Relaxed point defects in MoSi2N4 (P63/mmc)

Each is one defect in a periodic cell, named by the atoms that it adds and removes. Nearby atoms may have rearranged, and its site needn't be the most stable one. Unless it was free, the lattice is the bulk crystal's, which may come from another functional.

N in place of one Mo atom (Mo17N73Si36, charge +1), loosely relaxed in r2SCAN+rVV10:
126
Lattice="8.6762 0 0 4.3381 7.5139 0 0 0 19.6701" pbc="T T T"
N 8.678 3.338 1.419
N 7.245 5.828 1.411
N 10.122 5.837 1.415
N 1.442 0.818 1.452
N 4.333 0.83 1.451
N 7.233 0.83 1.475
N 2.893 3.333 1.454
N 5.778 3.337 1.454
N 4.343 5.846 1.454
Si 2.88 1.658 1.922
Si 5.779 1.664 1.916
Si 8.681 1.665 1.934
Si 4.333 4.179 1.926
Si 7.233 4.167 1.907
Si 10.117 4.172 1.899
Si 5.798 6.661 1.941
Si 8.677 6.665 1.905
Si 11.567 6.667 1.939
N 2.841 1.653 3.671
N 5.755 1.67 3.664
N 8.711 1.812 3.655
N 7.229 4.148 3.665
N 4.31 4.212 3.676
N 10.116 4.171 3.668
N 5.912 6.586 3.653
N 11.46 6.574 3.653
N 8.684 6.666 3.664
Mo 5.778 0.009 4.891
Mo 4.291 2.515 4.916
Mo 7.203 2.475 4.895
Mo 10.059 2.503 4.873
Mo 5.836 5.043 4.908
Mo 8.684 4.995 4.904
Mo 11.53 5.054 4.872
Mo 7.206 7.441 4.898
N 8.057 0.359 5.523
N 2.823 1.63 6.128
N 7.247 4.135 6.136
N 4.323 4.237 6.128
N 10.117 4.168 6.141
N 8.696 6.663 6.137
N 8.539 1.545 6.214
N 5.73 1.686 6.16
N 5.921 6.561 6.183
N 11.617 6.867 6.208
Si 2.875 1.655 7.872
Si 5.759 1.68 7.906
Si 4.336 4.187 7.872
Si 7.238 4.165 7.883
Si 10.137 4.162 7.882
Si 5.817 6.649 7.889
Si 8.683 6.67 7.883
Si 8.655 1.644 7.997
Si 11.579 6.708 7.992
N 2.903 3.329 8.349
N 10.144 5.837 8.345
N 1.441 0.813 8.379
N 4.323 0.827 8.361
N 8.693 3.326 8.354
N 5.781 3.353 8.362
N 7.269 5.819 8.406
N 4.348 5.852 8.385
N 7.195 0.856 8.467
N 2.9 1.67 11.272
N 5.791 1.671 11.274
N 8.685 1.67 11.269
N 4.346 4.175 11.273
N 7.239 4.173 11.273
N 10.13 4.175 11.271
N 5.793 6.679 11.273
N 8.686 6.68 11.273
N 11.577 6.679 11.27
Si 1.457 0.836 11.772
Si 4.347 0.837 11.772
Si 7.239 0.838 11.771
Si 2.902 3.342 11.771
Si 5.794 3.342 11.772
Si 8.686 3.342 11.773
Si 4.349 5.846 11.772
Si 7.241 5.846 11.769
Si 10.132 5.846 11.774
N 1.459 0.841 13.505
N 4.352 0.841 13.506
N 7.245 0.841 13.505
N 2.906 3.346 13.505
N 5.798 3.346 13.505
N 8.691 3.345 13.505
N 10.137 5.85 13.506
N 4.352 5.851 13.505
N 7.245 5.85 13.504
Mo 0.015 0.007 14.75
Mo 2.907 0.007 14.749
Mo 5.8 0.007 14.749
Mo 1.462 2.511 14.75
Mo 4.353 2.512 14.749
Mo 7.245 2.512 14.749
Mo 2.908 5.016 14.75
Mo 5.8 5.016 14.749
Mo 8.691 5.016 14.749
N 1.46 0.841 15.993
N 4.353 0.841 15.993
N 7.244 0.842 15.993
N 2.907 3.345 15.993
N 5.798 3.345 15.993
N 8.691 3.345 15.993
N 4.352 5.85 15.993
N 7.245 5.85 15.993
N 10.137 5.85 15.993
Si 1.456 0.837 17.729
Si 4.348 0.838 17.728
Si 7.24 0.837 17.728
Si 2.902 3.342 17.728
Si 5.794 3.342 17.728
Si 8.686 3.342 17.729
Si 4.348 5.847 17.729
Si 7.24 5.847 17.73
Si 10.133 5.847 17.729
N 2.9 1.671 18.224
N 5.792 1.671 18.225
N 8.684 1.671 18.223
N 4.346 4.175 18.224
N 7.238 4.175 18.222
N 10.131 4.175 18.223
N 5.792 6.68 18.222
N 8.685 6.681 18.222
N 11.577 6.681 18.223

N in place of one Mo atom (Mo17N73Si36, charge -1), loosely relaxed in r2SCAN+rVV10:
126
Lattice="8.6762 0 0 4.3381 7.5139 0 0 0 19.6701" pbc="T T T"
N 4.326 0.823 1.44
N 2.888 3.327 1.445
N 5.77 3.333 1.446
N 4.323 5.841 1.444
N 7.242 5.81 1.375
N 10.105 5.824 1.402
N 1.437 0.805 1.477
N 7.223 0.824 1.485
N 8.675 3.277 1.505
Si 7.224 4.157 1.937
Si 10.116 4.165 1.935
Si 8.664 6.656 1.933
Si 8.674 1.607 2.01
Si 2.882 1.656 1.959
Si 5.766 1.661 1.955
Si 4.325 4.178 1.964
Si 5.793 6.632 1.958
Si 11.544 6.656 1.996
N 5.897 6.568 3.642
N 2.851 1.67 3.68
N 5.734 1.687 3.678
N 4.319 4.232 3.688
N 7.225 4.181 3.663
N 10.119 4.225 3.659
N 8.647 6.679 3.664
N 11.472 6.673 3.682
N 8.647 1.696 3.797
Mo 5.756 0.01 4.916
N 9.105 0.809 4.916
Mo 4.292 2.533 4.916
Mo 7.135 2.556 4.917
Mo 10.114 2.624 4.916
Mo 8.665 5.026 4.915
Mo 5.813 5.053 4.916
Mo 11.525 5.105 4.916
Mo 7.173 7.483 4.916
N 8.647 1.695 6.034
N 4.319 4.232 6.144
N 11.473 6.672 6.15
N 2.851 1.67 6.152
N 5.734 1.687 6.154
N 7.225 4.182 6.168
N 10.119 4.225 6.172
N 5.897 6.568 6.19
N 8.647 6.679 6.167
Si 8.673 1.607 7.821
Si 11.544 6.656 7.835
Si 2.882 1.656 7.873
Si 5.766 1.661 7.876
Si 4.326 4.178 7.868
Si 7.224 4.157 7.895
Si 10.115 4.165 7.896
Si 5.793 6.632 7.873
Si 8.663 6.656 7.899
N 7.223 0.824 8.347
N 8.674 3.277 8.326
N 1.437 0.805 8.354
N 4.326 0.823 8.392
N 2.888 3.327 8.386
N 5.77 3.333 8.385
N 4.323 5.841 8.387
N 10.106 5.825 8.429
N 7.242 5.81 8.456
N 2.894 1.663 11.289
N 5.787 1.663 11.289
N 8.679 1.663 11.291
N 4.341 4.168 11.29
N 7.234 4.165 11.29
N 10.123 4.166 11.288
N 5.786 6.673 11.29
N 8.679 6.673 11.292
N 11.571 6.673 11.291
Si 1.45 0.829 11.771
Si 4.342 0.83 11.77
Si 7.235 0.83 11.77
Si 2.896 3.334 11.769
Si 5.788 3.334 11.769
Si 8.681 3.333 11.773
Si 4.342 5.84 11.768
Si 7.235 5.839 11.766
Si 10.127 5.839 11.767
N 1.454 0.833 13.509
N 4.346 0.834 13.509
N 7.238 0.834 13.509
N 2.9 3.338 13.508
N 5.793 3.338 13.508
N 8.685 3.338 13.51
N 4.346 5.843 13.508
N 7.238 5.842 13.507
N 10.131 5.842 13.508
Mo 1.456 2.504 14.753
Mo 4.348 2.504 14.753
Mo 7.239 2.504 14.753
Mo 2.902 5.009 14.753
Mo 5.793 5.009 14.753
Mo 8.686 5.009 14.753
Mo 4.347 7.513 14.753
Mo 7.24 7.513 14.753
Mo 10.132 7.513 14.753
N 1.455 0.833 15.997
N 4.346 0.834 15.997
N 7.238 0.834 15.998
N 2.9 3.338 15.998
N 5.793 3.338 15.998
N 8.685 3.338 15.996
N 4.347 5.843 15.998
N 7.238 5.842 15.999
N 10.131 5.842 15.998
Si 1.45 0.829 17.735
Si 4.342 0.83 17.736
Si 7.235 0.83 17.736
Si 2.896 3.335 17.737
Si 5.788 3.334 17.737
Si 8.681 3.333 17.733
Si 4.342 5.84 17.738
Si 7.235 5.839 17.74
Si 10.127 5.84 17.739
N 2.894 1.663 18.217
N 5.787 1.663 18.217
N 8.679 1.663 18.215
N 4.341 4.168 18.216
N 7.234 4.166 18.216
N 10.123 4.166 18.217
N 5.786 6.673 18.216
N 8.679 6.674 18.213
N 11.571 6.673 18.215

N in place of one Mo atom (Mo17N73Si36, charge -3), loosely relaxed in r2SCAN+rVV10:
126
Lattice="8.6762 0 0 4.3381 7.5139 0 0 0 19.6701" pbc="T T T"
N 4.327 0.824 1.434
N 2.887 3.326 1.434
N 5.775 3.331 1.435
N 4.328 5.836 1.429
N 7.244 5.812 1.369
N 10.107 5.825 1.391
N 1.439 0.811 1.453
N 7.224 0.828 1.466
N 8.675 3.279 1.502
Si 7.225 4.16 1.948
Si 10.117 4.168 1.941
Si 8.667 6.655 1.938
Si 8.675 1.603 2.019
Si 2.88 1.655 1.958
Si 5.77 1.661 1.957
Si 4.328 4.175 1.958
Si 5.791 6.639 1.967
Si 11.552 6.659 2.004
N 5.88 6.599 3.635
N 2.845 1.666 3.674
N 5.734 1.685 3.672
N 4.32 4.201 3.673
N 7.214 4.191 3.665
N 10.129 4.234 3.658
N 8.655 6.68 3.664
N 11.503 6.691 3.669
N 8.646 1.693 3.789
Mo 5.777 0.018 4.915
N 9.109 0.815 4.917
Mo 4.291 2.519 4.915
Mo 7.138 2.561 4.916
Mo 10.11 2.626 4.915
Mo 5.769 5.045 4.915
Mo 8.668 5.028 4.915
Mo 11.572 5.094 4.915
Mo 7.165 7.477 4.915
N 8.646 1.693 6.042
N 2.845 1.666 6.157
N 5.734 1.685 6.16
N 4.32 4.201 6.159
N 7.214 4.191 6.166
N 10.129 4.234 6.173
N 5.881 6.598 6.196
N 8.655 6.68 6.167
N 11.503 6.691 6.161
Si 8.674 1.603 7.812
Si 11.552 6.659 7.827
Si 2.88 1.655 7.873
Si 5.77 1.661 7.874
Si 4.328 4.175 7.873
Si 7.225 4.16 7.884
Si 10.117 4.168 7.891
Si 5.791 6.639 7.865
Si 8.667 6.655 7.893
N 8.675 3.28 8.329
N 1.439 0.811 8.378
N 4.327 0.824 8.397
N 7.224 0.828 8.366
N 2.887 3.327 8.397
N 5.775 3.332 8.396
N 4.327 5.836 8.402
N 10.107 5.826 8.44
N 7.244 5.812 8.462
N 2.893 1.662 11.292
N 5.785 1.662 11.292
N 8.677 1.662 11.294
N 4.339 4.166 11.293
N 7.233 4.164 11.293
N 10.122 4.165 11.292
N 5.785 6.672 11.293
N 8.677 6.673 11.295
N 11.569 6.672 11.294
Si 1.449 0.828 11.777
Si 4.341 0.829 11.778
Si 7.233 0.829 11.777
Si 2.895 3.333 11.777
Si 5.787 3.333 11.777
Si 8.679 3.332 11.781
Si 4.341 5.839 11.775
Si 7.233 5.838 11.773
Si 10.125 5.839 11.774
N 1.452 0.831 13.509
N 4.343 0.832 13.51
N 7.235 0.832 13.509
N 2.897 3.336 13.509
N 5.79 3.336 13.509
N 8.682 3.336 13.511
N 4.344 5.841 13.509
N 7.235 5.84 13.508
N 10.128 5.84 13.508
Mo 1.455 2.503 14.753
Mo 4.346 2.504 14.753
Mo 7.238 2.503 14.753
Mo 2.9 5.008 14.753
Mo 5.792 5.008 14.753
Mo 8.684 5.008 14.753
Mo 4.346 7.512 14.753
Mo 7.238 7.512 14.753
Mo 10.131 7.512 14.753
N 1.452 0.831 15.997
N 4.344 0.832 15.996
N 7.235 0.832 15.997
N 2.897 3.336 15.997
N 5.79 3.336 15.997
N 8.682 3.336 15.995
N 4.344 5.841 15.998
N 7.235 5.84 15.998
N 10.128 5.84 15.998
Si 1.449 0.828 17.729
Si 4.341 0.829 17.728
Si 7.233 0.829 17.729
Si 2.895 3.333 17.729
Si 5.787 3.333 17.729
Si 8.679 3.332 17.725
Si 4.341 5.839 17.731
Si 7.233 5.838 17.733
Si 10.125 5.839 17.733
N 2.893 1.662 18.214
N 5.785 1.662 18.214
N 8.677 1.662 18.212
N 4.339 4.166 18.213
N 7.233 4.164 18.213
N 10.122 4.165 18.215
N 5.785 6.672 18.213
N 8.678 6.673 18.211
N 11.569 6.672 18.213

N in place of one Mo atom (Mo17N73Si36, charge -2, atomic moments summing to 0.9 μB), loosely relaxed in r2SCAN+rVV10:
126
Lattice="8.6762 0 0 4.3381 7.5139 0 0 0 19.6701" pbc="T T T"
N 4.328 0.826 1.435
N 2.889 3.329 1.438
N 5.774 3.334 1.439
N 4.327 5.84 1.434
N 7.244 5.812 1.369
N 10.107 5.826 1.395
N 1.439 0.81 1.461
N 7.225 0.828 1.473
N 8.676 3.28 1.503
Si 7.226 4.161 1.944
Si 10.117 4.168 1.94
Si 8.666 6.657 1.936
Si 8.675 1.607 2.017
Si 2.882 1.657 1.959
Si 5.769 1.662 1.957
Si 4.328 4.179 1.961
Si 5.793 6.638 1.963
Si 11.549 6.659 2.001
N 5.89 6.589 3.636
N 2.849 1.67 3.676
N 5.734 1.686 3.674
N 4.319 4.217 3.679
N 7.221 4.189 3.665
N 10.125 4.231 3.659
N 8.651 6.683 3.664
N 11.489 6.684 3.675
N 8.647 1.697 3.794
Mo 5.768 0.016 4.916
N 9.11 0.813 4.916
Mo 4.293 2.528 4.916
Mo 7.134 2.559 4.916
Mo 10.114 2.626 4.916
Mo 8.669 5.033 4.916
Mo 5.791 5.051 4.916
Mo 11.55 5.103 4.916
Mo 7.168 7.482 4.916
N 8.647 1.696 6.038
N 2.849 1.67 6.155
N 5.734 1.686 6.158
N 4.319 4.217 6.152
N 7.221 4.189 6.167
N 10.125 4.231 6.172
N 5.89 6.589 6.195
N 8.651 6.683 6.168
N 11.489 6.684 6.156
Si 8.675 1.607 7.815
Si 11.549 6.659 7.831
Si 2.882 1.657 7.873
Si 5.769 1.663 7.875
Si 4.328 4.179 7.871
Si 7.226 4.161 7.887
Si 10.117 4.168 7.892
Si 5.793 6.638 7.869
Si 8.666 6.657 7.896
N 8.676 3.28 8.328
N 1.439 0.81 8.37
N 4.328 0.826 8.397
N 7.225 0.828 8.358
N 2.889 3.329 8.394
N 5.774 3.334 8.393
N 4.327 5.84 8.398
N 10.107 5.827 8.437
N 7.244 5.812 8.463
N 2.892 1.66 11.294
N 5.785 1.66 11.294
N 8.677 1.661 11.295
N 4.339 4.165 11.295
N 7.232 4.163 11.295
N 10.122 4.164 11.293
N 5.785 6.67 11.295
N 8.677 6.671 11.297
N 11.569 6.671 11.295
Si 1.448 0.827 11.773
Si 4.341 0.827 11.773
Si 7.233 0.827 11.773
Si 2.895 3.332 11.772
Si 5.787 3.332 11.773
Si 8.679 3.33 11.776
Si 4.34 5.837 11.771
Si 7.233 5.837 11.769
Si 10.125 5.837 11.769
N 1.452 0.83 13.51
N 4.344 0.831 13.51
N 7.235 0.831 13.51
N 2.898 3.335 13.509
N 5.79 3.335 13.509
N 8.682 3.335 13.511
N 4.344 5.84 13.509
N 7.236 5.839 13.508
N 10.128 5.839 13.508
Mo 1.455 2.501 14.753
Mo 4.345 2.502 14.753
Mo 7.237 2.501 14.753
Mo 2.9 5.006 14.753
Mo 5.792 5.006 14.753
Mo 8.684 5.007 14.753
Mo 4.345 7.51 14.753
Mo 7.238 7.51 14.753
Mo 10.13 7.51 14.753
N 1.452 0.83 15.996
N 4.344 0.831 15.996
N 7.236 0.831 15.996
N 2.898 3.335 15.997
N 5.79 3.335 15.996
N 8.682 3.335 15.995
N 4.344 5.84 15.997
N 7.236 5.839 15.998
N 10.128 5.839 15.997
Si 1.448 0.827 17.733
Si 4.341 0.828 17.732
Si 7.233 0.827 17.733
Si 2.895 3.332 17.734
Si 5.787 3.332 17.733
Si 8.679 3.331 17.729
Si 4.341 5.837 17.735
Si 7.233 5.837 17.737
Si 10.125 5.837 17.736
N 2.892 1.661 18.212
N 5.785 1.66 18.212
N 8.677 1.661 18.21
N 4.339 4.165 18.211
N 7.232 4.163 18.211
N 10.122 4.164 18.213
N 5.785 6.67 18.211
N 8.677 6.671 18.209
N 11.569 6.671 18.211

Si in place of one N atom (Mo18N71Si37, charge +1), loosely relaxed in r2SCAN+rVV10:
126
Lattice="8.6762 0 0 4.3381 7.5139 0 0 0 19.6701" pbc="T T T"
Si 8.673 1.674 0.703
N 1.416 0.863 1.318
N 7.255 0.864 1.316
N 8.674 3.304 1.341
N 4.337 0.849 1.392
N 2.889 3.353 1.387
N 5.782 3.354 1.387
N 4.336 5.858 1.386
N 7.229 5.856 1.384
N 10.12 5.856 1.39
Si 2.893 1.694 1.906
Si 5.775 1.696 1.905
Si 4.334 4.187 1.911
Si 7.21 4.185 1.912
Si 10.134 4.184 1.911
Si 5.772 6.679 1.906
Si 8.672 6.69 1.908
Si 11.574 6.68 1.905
Si 8.665 1.693 3.322
N 2.895 1.67 3.621
N 5.763 1.67 3.621
N 4.328 4.186 3.63
N 7.222 4.211 3.625
N 10.11 4.205 3.624
N 5.797 6.681 3.621
N 8.667 6.69 3.629
N 11.542 6.686 3.621
Mo 2.892 0.008 4.88
Mo 5.763 0.006 4.879
Mo 1.481 2.545 4.895
Mo 4.326 2.5 4.874
Mo 7.167 2.551 4.893
Mo 5.779 5.024 4.879
Mo 8.667 5.032 4.882
Mo 11.545 5.026 4.876
Mo 4.331 7.465 4.886
N 2.911 1.656 6.133
N 5.745 1.657 6.13
N 8.666 1.682 6.105
N 4.329 4.188 6.115
N 7.232 4.227 6.133
N 10.104 4.224 6.134
N 5.812 6.683 6.13
N 8.668 6.693 6.133
N 11.524 6.681 6.128
Si 8.671 1.686 7.837
Si 2.89 1.682 7.866
Si 5.776 1.682 7.864
Si 4.333 4.19 7.854
Si 7.227 4.196 7.865
Si 10.115 4.195 7.866
Si 5.785 6.695 7.863
Si 8.671 6.695 7.877
Si 11.558 6.695 7.862
N 4.335 5.862 8.35
N 1.441 0.854 8.354
N 4.335 0.851 8.38
N 7.228 0.853 8.351
N 2.889 3.358 8.354
N 5.781 3.358 8.351
N 8.673 3.356 8.355
N 7.229 5.864 8.38
N 10.118 5.864 8.379
N 2.896 1.679 11.347
N 5.787 1.679 11.347
N 4.342 4.184 11.342
N 7.234 4.185 11.347
N 10.126 4.185 11.347
N 5.789 6.689 11.347
N 8.68 6.689 11.348
N 11.571 6.689 11.347
N 8.68 1.68 11.351
Si 1.452 0.846 11.82
Si 4.344 0.845 11.82
Si 7.235 0.846 11.82
Si 2.898 3.351 11.816
Si 5.79 3.351 11.816
Si 8.682 3.352 11.82
Si 4.344 5.855 11.816
Si 7.237 5.856 11.821
Si 10.127 5.856 11.82
N 1.457 0.848 13.569
N 4.347 0.843 13.571
N 7.237 0.848 13.568
N 2.9 3.353 13.563
N 5.793 3.354 13.563
N 8.685 3.356 13.569
N 4.347 5.859 13.563
N 7.244 5.861 13.572
N 10.126 5.862 13.571
Mo 0.01 0.013 14.804
Mo 2.901 0.016 14.82
Mo 5.796 0.016 14.82
Mo 1.457 2.52 14.805
Mo 4.348 2.519 14.807
Mo 7.238 2.521 14.804
Mo 2.901 5.025 14.807
Mo 5.795 5.025 14.807
Mo 8.686 5.023 14.82
N 2.899 3.353 16.048
N 5.794 3.353 16.049
N 4.347 5.859 16.048
N 1.422 0.866 16.07
N 4.347 0.853 16.06
N 7.271 0.867 16.069
N 8.684 3.316 16.07
N 7.234 5.855 16.062
N 10.134 5.856 16.061
Si 1.5 0.816 17.77
Si 4.342 0.842 17.791
Si 7.184 0.817 17.768
Si 2.901 3.353 17.774
Si 5.782 3.354 17.775
Si 8.679 3.407 17.769
Si 4.342 5.847 17.774
Si 7.237 5.856 17.794
Si 10.123 5.856 17.792
N 2.893 1.682 18.28
N 5.787 1.682 18.279
N 4.339 4.183 18.269
N 7.23 4.18 18.284
N 10.126 4.18 18.282
N 5.782 6.686 18.283
N 8.678 6.688 18.28
N 11.574 6.687 18.28
N 8.677 1.679 18.488

Si in place of one N atom (Mo18N71Si37, charge +3), loosely relaxed in r2SCAN+rVV10:
126
Lattice="8.6762 0 0 4.3381 7.5139 0 0 0 19.6701" pbc="T T T"
Si 8.614 1.723 0.628
N 8.663 3.318 1.334
N 4.322 0.855 1.417
N 7.266 0.881 1.356
N 2.883 3.358 1.401
N 5.777 3.354 1.394
N 4.327 5.858 1.402
N 7.217 5.867 1.408
N 10.109 5.867 1.403
N 1.296 0.933 1.53
Si 2.912 1.722 1.935
Si 5.773 1.7 1.903
Si 4.332 4.185 1.902
Si 7.208 4.182 1.896
Si 10.122 4.194 1.892
Si 5.759 6.644 1.933
Si 8.665 6.695 1.916
Si 11.562 6.68 1.899
Si 8.928 1.511 3.159
N 2.899 1.67 3.648
N 5.809 1.665 3.626
N 4.343 4.17 3.634
N 7.244 4.161 3.622
N 10.116 4.199 3.621
N 5.797 6.665 3.647
N 8.675 6.676 3.648
N 11.546 6.665 3.629
Mo 4.349 2.492 4.875
Mo 7.237 2.504 4.895
Mo 10.146 2.563 4.908
Mo 5.791 4.995 4.883
Mo 8.681 4.994 4.884
Mo 11.563 5.007 4.883
Mo 4.306 7.438 4.913
Mo 7.24 7.509 4.898
Mo 10.127 7.512 4.886
N 2.908 1.648 6.13
N 5.793 1.673 6.135
N 8.685 1.658 6.117
N 4.345 4.166 6.121
N 7.219 4.16 6.137
N 5.817 6.667 6.135
N 8.676 6.672 6.127
N 10.119 4.213 6.153
N 11.526 6.654 6.15
Si 2.896 1.664 7.883
Si 5.789 1.664 7.889
Si 8.682 1.663 7.869
Si 4.341 4.171 7.876
Si 7.234 4.168 7.895
Si 10.124 4.175 7.903
Si 5.791 6.674 7.885
Si 8.677 6.674 7.889
Si 11.566 6.674 7.902
N 1.453 0.832 8.354
N 4.345 0.832 8.358
N 7.238 0.834 8.356
N 2.899 3.337 8.352
N 5.787 3.337 8.356
N 8.681 3.333 8.356
N 4.344 5.841 8.352
N 7.237 5.839 8.364
N 10.121 5.845 8.379
N 2.89 1.69 11.332
N 5.781 1.69 11.331
N 8.674 1.691 11.334
N 4.335 4.195 11.327
N 7.228 4.196 11.331
N 10.119 4.196 11.331
N 5.782 6.7 11.332
N 8.673 6.7 11.333
N 11.565 6.7 11.331
Si 1.446 0.858 11.811
Si 4.338 0.857 11.814
Si 7.229 0.858 11.811
Si 2.892 3.363 11.808
Si 5.783 3.363 11.808
Si 8.676 3.363 11.811
Si 4.338 5.866 11.808
Si 7.23 5.868 11.814
Si 10.121 5.868 11.813
N 1.451 0.861 13.562
N 4.339 0.856 13.566
N 7.229 0.86 13.561
N 2.894 3.367 13.558
N 5.786 3.367 13.557
N 8.678 3.371 13.562
N 4.34 5.871 13.558
N 7.236 5.874 13.566
N 10.119 5.874 13.566
Mo 2.894 0.03 14.81
Mo 5.787 0.03 14.811
Mo 8.679 0.026 14.792
Mo 4.34 2.533 14.799
Mo 7.231 2.536 14.792
Mo 10.126 2.535 14.793
Mo 5.787 5.039 14.799
Mo 8.679 5.039 14.811
Mo 11.57 5.039 14.8
N 2.89 3.365 16.039
N 5.787 3.366 16.037
N 4.341 5.875 16.04
N 1.413 0.881 16.056
N 4.338 0.868 16.052
N 7.264 0.882 16.053
N 8.676 3.33 16.055
N 7.225 5.871 16.053
N 10.127 5.871 16.051
Si 1.501 0.824 17.744
Si 7.163 0.822 17.741
Si 8.671 3.439 17.744
Si 4.333 0.855 17.78
Si 2.893 3.368 17.762
Si 5.773 3.369 17.76
Si 4.334 5.861 17.763
Si 7.229 5.873 17.781
Si 10.115 5.871 17.779
N 2.88 1.694 18.293
N 5.78 1.696 18.284
N 4.332 4.197 18.272
N 7.221 4.195 18.286
N 10.118 4.195 18.284
N 5.773 6.706 18.297
N 8.67 6.702 18.285
N 11.565 6.702 18.285
N 8.669 1.692 18.48

Si in place of one N atom (Mo18N71Si37, charge -1), loosely relaxed in r2SCAN+rVV10:
126
Lattice="8.6762 0 0 4.3381 7.5139 0 0 0 19.6701" pbc="T T T"
N 2.892 3.341 1.348
N 5.785 3.341 1.348
N 4.338 5.847 1.348
N 1.445 0.837 1.351
N 4.338 0.837 1.351
N 7.232 0.838 1.351
N 8.676 3.34 1.351
N 7.23 5.846 1.351
N 10.123 5.846 1.351
Si 2.89 1.67 1.83
Si 5.784 1.67 1.83
Si 8.675 1.67 1.834
Si 4.337 4.175 1.824
Si 7.229 4.174 1.83
Si 10.121 4.174 1.83
Si 5.782 6.68 1.83
Si 8.675 6.68 1.83
Si 11.568 6.68 1.83
N 2.884 1.667 3.56
N 5.782 1.667 3.56
N 8.672 1.669 3.567
N 4.333 4.173 3.553
N 7.227 4.169 3.56
N 10.115 4.17 3.559
N 5.777 6.68 3.56
N 8.671 6.677 3.561
N 11.565 6.68 3.56
Mo 8.67 0.003 4.806
Mo 4.332 2.506 4.791
Mo 7.228 2.5 4.807
Mo 10.114 2.501 4.807
Mo 5.777 5.006 4.791
Mo 8.669 5.007 4.8
Mo 11.564 5.005 4.791
Mo 7.225 7.509 4.8
Mo 10.116 7.509 4.8
N 2.898 1.674 6.031
N 5.768 1.674 6.031
N 4.333 4.174 6.042
N 7.215 4.179 6.032
N 10.127 4.179 6.032
N 5.779 6.666 6.032
N 8.671 6.677 6.046
N 11.564 6.666 6.032
N 8.672 1.669 6.069
Si 2.902 1.671 7.763
Si 5.771 1.671 7.763
Si 8.675 1.672 7.849
Si 4.337 4.176 7.783
Si 7.224 4.186 7.765
Si 10.126 4.187 7.764
Si 5.789 6.671 7.764
Si 8.674 6.68 7.785
Si 11.56 6.672 7.763
N 1.483 0.817 8.199
N 7.195 0.818 8.2
N 8.676 3.385 8.201
N 4.339 0.839 8.261
N 2.89 3.341 8.259
N 5.787 3.341 8.259
N 7.229 5.847 8.264
N 10.123 5.847 8.262
N 4.338 5.85 8.259
Si 8.674 1.66 10.521
N 2.949 1.662 11.422
N 5.725 1.663 11.423
N 4.338 4.165 11.39
N 7.198 4.212 11.412
N 10.152 4.213 11.42
N 5.809 6.618 11.412
N 11.541 6.617 11.421
N 8.676 6.669 11.421
Si 1.482 0.808 11.853
Si 4.339 0.822 11.916
Si 7.195 0.806 11.852
Si 2.895 3.333 11.88
Si 5.785 3.334 11.879
Si 8.679 3.369 11.852
Si 4.341 5.835 11.879
Si 7.234 5.838 11.913
Si 10.119 5.837 11.916
N 1.447 0.833 13.613
N 4.343 0.821 13.648
N 7.239 0.832 13.613
N 2.902 3.338 13.625
N 5.786 3.339 13.625
N 8.681 3.331 13.612
N 4.344 5.835 13.625
N 7.246 5.844 13.647
N 10.118 5.844 13.648
Mo 1.453 2.503 14.855
Mo 4.344 2.5 14.866
Mo 7.234 2.502 14.854
Mo 2.897 5.006 14.868
Mo 5.791 5.007 14.867
Mo 8.683 5 14.878
Mo 4.344 7.51 14.855
Mo 7.233 7.512 14.874
Mo 10.13 7.512 14.874
N 1.446 0.834 16.103
N 4.343 0.832 16.113
N 7.24 0.834 16.103
N 2.897 3.334 16.105
N 5.79 3.335 16.105
N 8.68 3.328 16.103
N 4.343 5.841 16.104
N 7.234 5.84 16.113
N 10.128 5.84 16.113
Si 1.446 0.829 17.826
Si 4.339 0.828 17.834
Si 7.232 0.829 17.826
Si 2.892 3.333 17.827
Si 5.786 3.333 17.827
Si 8.677 3.332 17.827
Si 4.339 5.839 17.827
Si 7.231 5.838 17.834
Si 10.123 5.837 17.834
N 2.89 1.662 18.326
N 5.785 1.662 18.326
N 8.676 1.662 18.325
N 4.338 4.166 18.323
N 7.23 4.165 18.326
N 10.121 4.165 18.326
N 5.783 6.672 18.326
N 8.676 6.671 18.332
N 11.568 6.672 18.326
